Relaxed structures: amorphous SiO2/HfO2 with an oxide layer of 75% Al and 25% U

Each slab has the added oxide between SiO2 below and HfO2 above. Learned potentials melted, quenched and relaxed it. DFT then relaxed only its middle, for up to 12 steps.

A slab (Al6Hf24O111Si24U2), relaxed in r2SCAN:
167
Lattice="10.5 0 0 0 10.5 0 0 0 29" pbc="T T F"
O 4.05 3.231 5.269
O 6.595 4.036 5.342
O 1.349 4.02 5.522
O 7.47 6.649 5.532
O 6.12 1.372 5.679
O 5.039 7.69 5.687
O 3.249 5.728 5.752
Si 5.555 2.891 5.854
O 9.084 4.483 5.94
O 6.96 9.418 5.889
Si 2.902 4.169 6.002
Si 7.578 5.099 6.106
Si 6.583 7.89 6.168
O 8.576 0.774 6.36
Si 0.034 3.964 6.506
Si 3.808 7.034 6.516
Si 7.029 0.372 6.615
O 2.605 8.134 6.626
O 0.008 2.388 6.894
O 0.534 10.145 6.858
Si 9.966 0.881 7.17
O 5.448 2.96 7.46
Si 1.488 8.949 7.512
O 2.979 3.756 7.593
O 6.995 5.216 7.641
O 0.316 5.029 7.698
O 6.71 7.757 7.793
O 4.504 6.445 7.89
O 0.514 7.755 8.068
O 6.599 0.377 8.239
Si 4.164 3.02 8.417
Si 6.077 6.374 8.36
O 2.411 9.719 8.597
O 9.461 0.794 8.7
Si 0.559 6.25 8.708
O 3.743 1.508 8.826
Si 3.225 0.187 9.573
O 4.685 3.972 9.567
Si 5.983 0.197 9.723
O 1.889 5.89 9.66
O 9.795 6.191 9.719
O 4.596 9.88 9.804
O 6.154 6.145 9.947
Si 9.467 1.317 10.235
O 5.809 1.651 10.471
O 8.289 2.399 10.494
O 0.297 2.135 10.553
O 6.961 9.86 10.647
Si 5.351 4.928 10.654
O 2.416 3.496 10.771
O 2.433 0.748 10.877
Si 2.505 5.116 10.96
O 8.55 8.016 11.11
Si 9.694 6.891 11.171
O 9.335 0.091 11.302
Si 1.709 2.136 11.311
Si 6.92 2.496 11.325
O 4.031 5.547 11.358
O 6.394 4.025 11.505
O 0.576 7.6 11.565
Si 8.185 9.48 11.569
O 9.162 5.826 12.274
O 1.759 5.381 12.422
O 4.454 10.385 12.577
O 6.96 1.732 12.765
O 1.561 2.317 12.933
Al 1.518 7.298 12.984
Al 5.25 1.304 13.199
O 3.045 8.081 13.156
O 7.745 9.449 13.173
O 4.444 2.812 13.537
O 0.788 9.565 13.505
Al 1.55 4.012 13.611
Si 4.066 9.216 13.624
O 5.429 8.426 14.13
O 10.416 4.128 14.233
Hf 9.358 5.947 14.189
O 0.494 6.919 14.35
Si 7.013 8.513 14.359
O 9.43 1.022 14.555
O 7.58 7.025 14.616
O 5.795 0.648 14.725
Al 7.605 0.676 14.704
U 1.053 0.302 14.774
Si 4.157 3.552 14.944
O 2.692 4.269 14.899
O 3.424 10.08 14.93
O 5.258 4.692 15.359
Hf 9.434 2.916 15.552
O 8.351 4.757 15.557
O 7.515 9.483 15.589
O 7.586 2.116 15.773
O 0.999 1.935 15.912
Al 4.566 0.567 16.015
O 3.946 2.275 16.042
Hf 6.686 5.567 16.382
O 1.193 9.748 16.454
O 5.948 7.36 17.201
O 5.853 0.453 17.336
O 0.635 6.868 17.252
O 3.291 0.293 17.52
O 9.156 3.172 17.473
O 8.554 7.422 17.478
O 1.058 3.955 17.632
O 6.509 3.977 17.641
O 3.119 7.647 17.635
O 8.543 0.287 17.707
Hf 2.401 2.334 17.665
O 3.556 4.143 17.694
Hf 7.383 8.997 17.688
U 2.106 5.758 17.762
Hf 7.382 2.063 17.855
Al 2.23 9.257 17.968
O 0.812 1.657 18.751
O 0.678 9.094 18.904
Hf 9.863 7.293 18.972
Hf 4.803 7.424 19.015
Hf 9.967 0.257 19.126
Hf 4.729 0.375 19.109
Hf 10.013 3.914 19.13
Hf 5.034 4.005 19.145
O 5.938 9.137 19.175
O 5.948 2.104 19.323
O 3.415 2.149 19.444
O 0.779 5.682 19.398
O 5.849 5.775 19.363
O 8.799 5.483 19.466
O 3.356 5.779 19.517
O 8.649 9.005 19.526
O 3.363 9.24 19.53
O 8.718 2.14 19.598
O 4.568 0.373 21.2
O 9.816 0.374 21.193
O 4.565 3.869 21.2
O 9.815 3.871 21.195
O 4.563 7.367 21.194
O 9.812 7.369 21.189
O 2.038 0.372 21.394
O 7.285 0.368 21.39
O 2.035 3.87 21.394
O 7.284 3.868 21.393
O 2.031 7.37 21.383
O 7.283 7.369 21.383
Hf 3.152 2.122 21.684
Hf 8.4 2.119 21.677
Hf 3.149 5.622 21.678
Hf 8.399 5.62 21.672
Hf 3.149 9.119 21.675
Hf 8.399 9.119 21.67
Hf 0.562 0.369 22.781
Hf 5.813 0.366 22.785
Hf 0.56 3.87 22.783
Hf 5.812 3.868 22.785
Hf 0.56 7.369 22.775
Hf 5.812 7.367 22.778
O 9.764 9.12 23.145
O 1.706 2.12 23.208
O 4.514 2.122 23.164
O 6.957 2.116 23.204
O 9.763 2.122 23.155
O 1.704 5.622 23.202
O 4.513 5.622 23.155
O 6.957 5.62 23.2
O 9.761 5.625 23.151
O 1.706 9.117 23.2
O 4.515 9.118 23.15
O 6.958 9.115 23.2

A slab (Al6Hf24O111Si24U2), relaxed in r2SCAN:
167
Lattice="10.5 0 0 0 10.5 0 0 0 29" pbc="T T F"
O 5.556 5.339 5.338
O 2.915 6.08 5.365
O 3.831 10.454 5.378
O 4.749 7.971 5.459
O 6.627 9.704 5.481
O 1.243 9.675 5.612
Si 4.431 6.442 5.843
O 7.293 3.114 5.89
O 9.223 9.119 5.88
Si 5.069 9.499 5.917
O 1.045 4.351 5.999
O 0.517 7.113 5.997
Si 2.395 0.167 6.176
O 1.891 1.73 6.23
O 9.864 2.401 6.302
Si 6.113 4.17 6.336
Si 1.555 5.878 6.254
Si 0.204 8.68 6.389
Si 7.862 9.688 6.558
Si 0.844 2.901 6.735
O 4.822 3.277 6.809
Si 8.362 2.306 6.868
O 8.015 0.734 7.047
O 4.457 6.346 7.458
O 5.171 9.845 7.516
O 6.718 4.893 7.675
O 2.683 10.059 7.662
O 1.917 5.953 7.836
O 7.599 8.615 7.773
O 0.293 8.938 7.996
O 8.348 3.036 8.338
O 0.941 3.118 8.348
Si 4.509 2.993 8.388
Si 3.371 5.82 8.52
Si 4.021 10.445 8.498
O 3.85 1.557 8.587
Si 7.117 3.914 8.919
O 3.652 4.265 8.938
O 5.88 2.936 9.23
Si 7.6 8.709 9.385
Si 0.14 8.91 9.585
O 3.27 6.668 9.883
O 6.753 9.972 9.948
Si 0.869 3.46 9.959
O 9.085 8.832 9.969
O 4.142 9.831 9.953
O 6.951 7.38 10.064
O 0.666 10.352 10.072
O 0.839 7.62 10.25
O 7.596 4.516 10.352
O 1.373 4.949 10.412
O 9.876 3.371 10.567
O 1.615 2.237 10.749
Si 1.878 6.48 10.726
Si 5.444 9.957 10.915
Si 1.16 0.769 11.292
Si 8.695 3.985 11.451
Si 6.411 7.353 11.591
O 5.454 0.749 11.808
O 5.465 6.051 11.764
O 5.453 8.627 11.832
O 2.357 0.017 12.018
O 4.989 3.546 12.231
O 2.201 6.739 12.284
O 10.415 0.886 12.408
O 8.079 2.824 12.463
O 9.115 5.15 12.481
Al 4.951 1.956 12.833
O 7.517 7.332 12.757
Si 5.273 4.939 12.879
Al 8.151 5.967 13.646
Al 2.714 0.008 13.687
O 9.196 9.383 13.744
Si 10.23 0.154 13.832
O 3.53 1.595 13.845
O 6.585 5.015 13.989
O 4.154 5.39 13.976
Hf 3.079 7.147 13.969
O 3.679 9.085 14.115
O 5.947 2.091 14.384
Hf 7.877 2.546 14.351
O 1.144 10.361 14.516
Si 8.073 8.775 14.741
O 6.556 9.201 14.695
O 9.335 1.131 14.903
O 8.428 7.132 15.084
O 8.694 4.141 15.208
O 1.73 6.802 15.286
Al 4.353 2.004 15.376
O 4.726 7.277 15.532
Al 4.995 9.08 15.535
Hf 5.42 5.491 15.809
O 4.49 0.295 15.907
O 4.509 3.708 15.98
O 8.554 9.288 16.307
O 2.883 2.03 16.572
O 2.735 9.014 16.598
O 7.745 2.111 16.756
Al 1.724 7.569 16.814
Hf 9.202 0.677 17.016
O 7.175 5.561 17.054
Hf 8.714 3.952 17.172
Hf 8.856 7.282 17.15
O 0.13 8.228 17.388
O 5.391 9.086 17.423
U 3.103 0.188 17.569
O 10.073 2.481 17.6
O 9.877 5.579 17.649
O 0.819 0.288 17.67
O 5.234 2.008 17.759
O 4.7 5.395 17.787
Hf 3.732 3.51 17.932
O 2.063 6.732 18.296
O 7.773 0.258 18.638
O 1.923 3.999 18.57
O 7.615 7.511 18.689
O 7.524 3.785 18.942
O 2.871 1.728 19.026
U 6.569 1.949 19.146
Hf 6.178 5.646 19.07
Hf 6.249 8.975 19.096
Hf 0.861 2.189 19.184
Hf 0.78 5.606 19.22
Hf 0.702 9.154 19.231
O 2.621 9.493 19.15
O 5.356 0.352 19.707
O 5.075 3.749 19.673
O 5.242 7.309 19.742
O 10.302 0.39 19.82
O 10.266 3.812 19.823
O 10.312 7.366 19.811
O 1.02 2.082 21.387
O 6.27 2.082 21.385
O 1.021 5.583 21.389
O 6.271 5.584 21.387
O 1.024 9.077 21.391
O 6.271 9.08 21.387
O 3.743 2.09 21.581
O 8.992 2.081 21.579
O 3.742 5.593 21.582
O 8.993 5.585 21.583
O 3.743 9.088 21.582
O 8.995 9.082 21.582
Hf 4.858 0.338 21.868
Hf 10.109 0.333 21.869
Hf 4.858 3.841 21.869
Hf 10.108 3.834 21.869
Hf 4.861 7.339 21.871
Hf 10.112 7.334 21.874
Hf 2.273 2.089 22.971
Hf 7.521 2.082 22.969
Hf 2.272 5.589 22.974
Hf 7.523 5.583 22.972
Hf 2.275 9.086 22.976
Hf 7.524 9.082 22.972
O 0.977 0.339 23.344
O 6.226 0.337 23.343
O 0.977 3.839 23.345
O 6.227 3.837 23.343
O 0.981 7.333 23.35
O 6.231 7.334 23.345
O 3.419 0.34 23.393
O 8.668 0.332 23.393
O 3.419 3.84 23.395
O 8.668 3.831 23.392
O 3.424 7.341 23.401
O 8.673 7.334 23.399

A slab (Al6Hf24O111Si24U2), relaxed in r2SCAN:
167
Lattice="10.5 0 0 0 10.5 0 0 0 29" pbc="T T F"
O 7.792 6.409 5.297
O 9.318 0.576 5.41
O 6.5 4.325 5.45
O 5.131 6.697 5.405
O 0.735 9.336 5.434
O 4.4 3.028 5.487
O 9.634 3.344 5.58
O 7.236 1.981 5.735
O 1.735 3.892 5.672
O 2.828 7.731 5.694
O 10.344 5.91 5.788
Si 6.416 5.857 5.871
Si 8.843 1.992 6.07
Si 5.953 2.95 6.051
O 9.013 8.357 6.05
Si 9.833 9.723 6.146
Si 0.259 4.372 6.191
Si 9.035 6.769 6.252
Si 2.049 9.017 6.292
Si 3.193 3.701 6.4
O 2.794 10.474 6.399
Si 3.943 6.858 6.507
O 3.531 5.275 6.881
O 3.059 2.506 7.522
O 6.294 5.914 7.501
O 9.304 1.963 7.639
O 5.747 2.725 7.641
O 4.352 7.884 7.743
O 9.842 10.011 7.747
Si 2.815 0.906 7.752
O 0.318 4.396 7.818
O 8.743 6.346 7.825
O 1.593 8.544 7.774
O 1.346 0.961 8.443
Si 10.226 0.905 8.473
O 3.918 0.04 8.637
Si 7.461 5.685 8.603
O 7.516 4.09 8.92
Si 4.349 8.97 8.951
Si 6.333 3.022 9.116
O 1.449 6.382 9.114
Si 0.394 5.18 9.315
Si 1.708 7.96 9.286
O 5.805 9.003 9.643
O 6.963 1.723 9.89
O 7.05 6.394 9.94
O 3.175 8.33 9.868
O 9.742 1.026 10.006
O 5.203 3.669 10.055
O 9.61 5.852 10.189
O 1.073 4.131 10.352
O 0.678 8.548 10.397
Si 8.319 6.573 10.964
O 8.046 8.206 11.143
Si 6.494 8.784 11.109
Si 6.891 1.324 11.459
O 3.206 2.966 11.451
Si 9.959 1.131 11.581
Si 4.768 3.447 11.617
Si 1.677 3.456 11.694
O 6.667 10.277 11.726
O 0.533 2.253 12.017
O 5.417 7.933 11.996
Si 0.915 8.911 11.976
O 5.731 2.195 12.141
O 8.429 1.619 12.244
O 0.044 10.289 12.204
O 7.893 5.845 12.301
O 2.449 8.83 12.39
O 5.075 4.69 12.559
O 0.078 7.925 12.985
Al 3.969 8.276 13.099
O 1.646 4.095 13.157
Hf 6.263 6.23 13.435
O 4.01 6.697 13.831
O 2.161 1.077 13.867
O 9.506 3.732 13.951
Al 8.387 2.41 14.121
O 6.375 7.968 14.321
Hf 0.873 2.625 14.408
O 4.077 9.593 14.351
Si 0.111 8.066 14.591
O 6.883 2.559 14.904
Al 3.913 5.296 14.85
O 8.11 6.182 14.864
O 9.567 1.357 14.978
Al 9.773 5.113 15.087
O 3.74 3.568 15.161
O 0.328 6.586 15.223
O 9.253 8.724 15.222
O 1.39 8.847 15.249
O 5.735 5.215 15.28
Al 7.66 7.916 15.422
U 2.998 0.249 15.46
O 0.818 4.135 15.666
O 7.238 9.924 15.916
O 1.863 1.736 16.239
Hf 5.408 3.058 16.157
O 4.633 1.127 16.25
Al 7.247 5.45 16.338
O 2.96 5.758 16.266
O 8.907 4.648 16.538
U 8.744 0.075 16.693
Hf 1.815 7.37 16.77
O 7.3 7.174 17.108
Hf 2.071 4.061 17.205
O 3.216 8.766 17.287
O 6.675 4.195 17.491
O 7.695 1.717 17.703
O 0.189 7.919 17.731
O 10.245 0.421 17.777
O 3.861 3.214 17.803
O 0.218 3.166 18.079
O 1.471 5.697 18.228
Hf 8.673 3.794 18.296
O 7.664 9.739 18.565
O 2.409 0.41 19.109
Hf 7.345 7.777 19.062
O 5.084 0.254 19.152
O 9.052 5.512 19.172
Hf 3.604 9.18 19.178
Hf 0.538 1.646 19.322
Hf 3.863 1.931 19.334
Hf 0.174 6.797 19.349
Hf 6.967 1.022 19.461
O 5.502 8.164 19.719
O 9.03 2.327 19.825
O 5.731 2.614 19.841
O 2.067 8.078 19.836
O 2.077 2.848 19.852
O 9.113 8.068 19.906
O 0.325 1.502 21.482
O 3.822 1.503 21.482
O 7.324 1.504 21.484
O 0.325 6.754 21.474
O 3.826 6.755 21.474
O 7.327 6.755 21.476
O 0.326 4.029 21.672
O 3.822 4.029 21.669
O 7.324 4.031 21.672
O 0.325 9.281 21.672
O 3.83 9.282 21.671
O 7.328 9.283 21.668
Hf 2.073 2.912 21.964
Hf 5.573 2.915 21.961
Hf 9.073 2.914 21.963
Hf 2.077 8.166 21.955
Hf 5.578 8.166 21.955
Hf 9.075 8.166 21.957
Hf 0.326 0.249 23.066
Hf 3.828 0.249 23.065
Hf 7.327 0.25 23.065
Hf 0.326 5.502 23.059
Hf 3.824 5.502 23.057
Hf 7.325 5.503 23.059
O 2.073 1.542 23.44
O 5.571 1.547 23.438
O 9.077 1.545 23.438
O 2.074 6.795 23.427
O 5.575 6.798 23.429
O 9.078 6.795 23.431
O 2.076 4.352 23.489
O 5.573 4.357 23.483
O 9.074 4.354 23.487
O 2.078 9.6 23.485
O 5.58 9.603 23.487
O 9.073 9.601 23.49

A slab (Al6Hf24O111Si24U2), relaxed in r2SCAN:
167
Lattice="10.5 0 0 0 10.5 0 0 0 29" pbc="T T F"
O 3.676 7.601 5.182
O 3.082 10.198 5.316
O 5.307 5.463 5.397
O 2.122 2.226 5.479
O 2.661 4.949 5.473
O 0.123 4.007 5.674
O 5.762 9.239 5.689
Si 3.829 6.07 5.779
O 0.396 0.261 5.907
O 7.866 4.524 5.931
O 7.292 7.121 5.923
Si 4.127 9.036 5.861
O 8.884 2.026 6.032
Si 1.704 3.715 6.035
O 8.358 9.813 5.986
Si 1.979 0.696 6.055
Si 6.698 5.622 6.278
Si 9.169 3.607 6.356
Si 7.172 8.71 6.355
Si 9.377 0.523 6.484
O 3.804 6.419 7.362
O 4.008 9.13 7.478
O 2.336 0.606 7.65
O 1.901 3.538 7.638
O 6.119 5.39 7.83
O 9.402 3.874 7.941
O 7.287 8.563 7.989
O 9.405 0.626 8.111
O 8.967 6.445 8.225
Si 3.455 10.267 8.473
Si 4.685 5.792 8.553
Si 9.754 5.168 8.846
O 0.86 5.498 8.898
Si 8.414 7.812 8.899
O 4.608 0.813 8.996
Si 1.992 4.287 9.05
O 3.533 4.774 9.198
O 9.602 8.873 9.318
Si 9.714 0.002 9.556
O 2.829 9.411 9.672
O 5.149 6.522 9.867
O 0.607 0.67 10.095
O 1.461 3.229 10.196
O 7.576 7.519 10.264
O 9.304 4.9 10.39
O 8.67 0.545 10.633
Si 4.846 1.243 10.595
O 4.428 2.792 10.817
Si 6.053 7.45 10.801
O 5.148 8.757 10.884
O 6.337 1.089 11.135
Si 0.976 1.927 11.06
Si 3.61 9.245 11.076
O 0.123 6.883 11.493
O 3.992 0.236 11.551
Si 9.796 5.508 11.812
Si 7.683 0.704 11.9
O 2.6 8.305 11.9
O 2.09 1.463 12.103
O 10.266 2.225 12.142
Si 4.441 3.647 12.217
O 6.141 6.874 12.291
O 5.952 4.274 12.351
O 3.252 4.71 12.431
Si 1.135 7.806 12.412
O 8.409 5.587 12.733
O 0.248 4.642 12.768
O 7.842 9.85 12.754
Si 6.762 5.545 12.916
O 0.264 9.043 12.883
O 7.989 1.922 13.004
O 4.196 2.509 13.369
Si 2.713 1.854 13.539
Al 1.873 4.785 13.542
O 1.554 6.781 13.62
Al 9.28 9.464 13.635
U 9.676 2.417 14.113
O 1.646 3.01 14.071
O 9.816 0.493 14.406
O 6.645 5.642 14.505
O 2.741 0.761 14.708
O 8.848 8.036 14.675
O 9.883 4.748 15.283
O 2.348 5.233 15.275
Al 2.028 6.996 15.309
U 8.995 6.332 15.584
O 8.468 2.458 15.763
O 3.381 7.91 15.866
O 0.479 7.338 16.131
Al 2.519 1.611 16.195
Al 6.181 5.724 16.155
O 3.805 2.906 16.407
O 0.85 2.11 16.499
O 7.101 7.247 16.517
Al 3.211 4.571 16.613
O 7.578 4.785 16.671
O 4.603 5.731 16.852
Hf 7.716 2.944 17.639
Hf 3.892 7.718 17.712
O 2.943 0.984 17.813
O 2.224 6.418 17.87
O 9.27 6.649 17.914
O 5.855 3.827 18.147
O 2.37 3.879 18.139
O 9.496 4.002 18.061
O 5.731 8.796 18.138
O 2.288 8.945 18.112
O 9.405 9.164 18.055
Hf 0.596 7.76 18.2
O 6.154 1.343 18.308
Hf 0.462 2.662 18.325
Hf 7.67 8.04 18.276
Hf 4.35 2.449 18.447
O 9.038 1.589 18.536
O 4.21 6.365 19.454
Hf 2.458 10.387 19.534
O 0.797 1.115 19.588
Hf 2.343 5.296 19.601
Hf 9.29 5.28 19.577
O 7.377 6.525 19.56
Hf 5.686 10.295 19.572
Hf 9.547 10.467 19.586
Hf 5.813 5.153 19.656
O 0.554 6.434 19.757
O 4.13 1.114 19.963
O 7.663 3.958 20.023
O 0.611 9.132 20.031
O 7.619 9.474 19.951
O 0.607 3.936 20.072
O 4.119 3.856 20.072
O 4.064 9.105 20.069
O 2.365 5.075 21.711
O 5.867 5.078 21.712
O 9.356 5.076 21.714
O 2.363 10.323 21.706
O 5.863 10.326 21.701
O 9.354 10.325 21.703
O 2.367 2.546 21.899
O 5.864 2.549 21.905
O 9.362 2.549 21.902
O 2.366 7.796 21.902
O 5.869 7.795 21.905
O 9.365 7.795 21.902
Hf 0.615 3.663 22.191
Hf 4.116 3.662 22.193
Hf 7.613 3.666 22.196
Hf 0.614 8.911 22.188
Hf 4.118 8.91 22.186
Hf 7.615 8.912 22.186
Hf 2.365 1.073 23.289
Hf 5.863 1.072 23.289
Hf 9.361 1.075 23.288
Hf 2.366 6.325 23.294
Hf 5.867 6.325 23.299
Hf 9.364 6.326 23.298
O 0.616 2.219 23.712
O 4.112 2.218 23.718
O 7.613 2.221 23.718
O 0.616 5.029 23.666
O 4.115 5.028 23.668
O 7.612 5.029 23.676
O 0.616 7.471 23.717
O 4.116 7.47 23.716
O 7.618 7.474 23.721
O 0.607 10.278 23.659
O 4.117 10.276 23.659
O 7.61 10.279 23.66

A slab (Al6Hf24O111Si24U2), relaxed in r2SCAN:
167
Lattice="10.5 0 0 0 10.5 0 0 0 29" pbc="T T F"
O 2.317 4.683 5.219
O 4.77 3.497 5.412
O 10.159 4.002 5.381
O 4.715 6.122 5.489
O 7.372 3.883 5.771
Si 3.841 4.795 5.811
O 1.594 2.268 5.993
Si 1.159 3.825 6.007
O 6.919 7.622 6.023
O 6.469 1.469 6.245
Si 6.066 3.047 6.295
Si 8.874 3.632 6.333
O 2.811 0.039 6.365
O 8.157 9.908 6.366
Si 5.41 7.195 6.499
O 8.982 2.022 6.626
O 4.389 8.449 6.567
O 9.612 7.793 6.78
Si 7.846 0.887 6.922
Si 8.081 8.376 6.907
Si 2.26 1.358 7.141
Si 3.17 9.232 7.258
O 3.602 4.779 7.41
O 1.856 8.238 7.425
O 1.033 4.197 7.594
O 8.996 4.578 7.655
O 5.712 3.369 7.867
Si 0.318 7.854 7.9
O 3.384 2.216 7.954
O 5.585 6.609 8.014
O 1.217 0.791 8.244
Si 4.162 3.597 8.353
O 7.768 0.681 8.507
Si 10.361 4.846 8.508
O 7.567 8.204 8.466
O 3.718 9.927 8.635
O 0.245 6.421 8.674
O 10.392 9.069 8.877
Si 6.385 7.372 9.19
Si 0.579 10.437 9.453
O 5.559 0.642 9.887
O 4.013 3.907 9.92
O 5.452 8.431 9.934
Si 7.139 0.912 9.966
O 10.36 4.217 9.967
Si 4.64 9.821 9.966
O 6.853 6.265 10.26
O 9.983 0.743 10.351
O 7.574 2.301 10.617
O 1.635 10.111 10.597
O 7.709 10.204 10.95
O 1.885 3.179 11.345
Si 3.494 3.365 11.358
Si 0.558 4.107 11.426
O 3.925 9.766 11.405
Si 9.131 0.12 11.573
O 4.113 1.98 11.817
O 1.236 5.552 11.841
Si 7.011 6.035 11.847
Si 2.406 9.629 11.917
Al 8.241 3.015 12.05
O 2.085 8.024 11.981
O 8.271 7.052 12.239
O 7.415 4.571 12.263
O 9.821 9.29 12.305
O 9.898 3.59 12.379
O 4.01 4.429 12.486
O 5.645 6.479 12.659
O 8.91 1.196 12.779
Si 1.803 6.7 12.786
Al 4.978 1.581 13.201
O 6.664 2.44 13.253
O 2.053 10.342 13.309
Si 4.551 5.583 13.461
O 5.278 10.443 13.583
U 9.184 8.015 13.746
O 3.118 6.397 13.777
O 0.661 6.891 13.954
O 7.742 9.565 14.082
Al 8.708 0.705 14.498
Si 6.279 10.035 14.737
O 4.568 2.417 14.765
O 7.898 7.049 14.775
O 5.235 5.079 14.865
O 10.125 10.131 14.979
Al 1.556 10.496 15.001
U 6.712 3.16 15.112
O 1.189 1.924 15.236
O 8.931 2.26 15.249
O 8.09 4.584 15.285
O 6.963 0.873 15.397
O 2.079 8.605 15.55
O 5.618 9.023 15.775
Hf 1.698 6.531 15.869
O 3.1 0.425 16.049
O 2.81 4.682 15.962
Hf 2.947 2.498 16.065
O 0.016 5.24 16.054
O 9.855 7.736 16.116
Hf 10.341 3.261 16.255
Hf 8.572 6.106 16.488
Hf 3.803 9.076 16.539
Al 9.871 9.422 16.629
O 3.666 6.936 16.822
O 6.243 3.549 16.923
Hf 4.679 5.097 17.014
O 8.345 9.866 17.313
O 6.594 6.212 17.431
O 0.754 10.173 17.372
O 1.364 3.009 17.581
O 3.922 3.073 17.767
O 9.06 3.593 17.77
O 1.343 6.891 17.885
O 8.939 6.437 18.503
O 3.915 8.872 18.485
O 3.945 5.327 18.902
Hf 3.102 7.173 18.994
Al 7.231 6.563 19.087
Hf 2.513 3.455 19.155
Hf 7.998 10.068 19.201
O 9.507 1.127 19.314
Hf 8.071 3.041 19.334
Hf 0.647 10.494 19.269
Hf 0.069 6.992 19.455
O 9.734 8.886 19.452
O 6.969 1.421 19.654
O 7.001 8.277 19.677
O 1.816 1.583 19.78
O 7.128 4.873 19.767
O 1.394 5.135 19.793
O 1.615 8.41 19.836
O 3.052 3.249 21.409
O 8.303 3.246 21.412
O 8.3 6.745 21.411
O 3.048 6.756 21.407
O 3.054 10.248 21.405
O 8.306 10.241 21.413
O 0.527 3.249 21.601
O 5.779 3.248 21.606
O 0.523 6.75 21.601
O 5.775 6.748 21.603
O 0.528 10.248 21.6
O 5.78 10.247 21.605
Hf 1.645 1.498 21.89
Hf 6.895 1.497 21.898
Hf 1.641 5.001 21.891
Hf 6.892 4.999 21.897
Hf 1.644 8.499 21.889
Hf 6.893 8.497 21.896
Hf 4.308 3.247 22.993
Hf 9.559 3.246 22.994
Hf 4.304 6.749 22.991
Hf 9.557 6.747 22.993
Hf 4.307 10.246 22.99
Hf 9.562 10.245 22.992
O 0.208 1.496 23.413
O 3.016 1.5 23.362
O 5.456 1.497 23.419
O 8.268 1.499 23.368
O 0.206 4.998 23.416
O 3.012 5.003 23.362
O 5.453 4.998 23.419
O 8.266 4.999 23.367
O 0.208 8.498 23.416
O 3.015 8.504 23.363
O 5.455 8.495 23.419
O 8.266 8.496 23.369
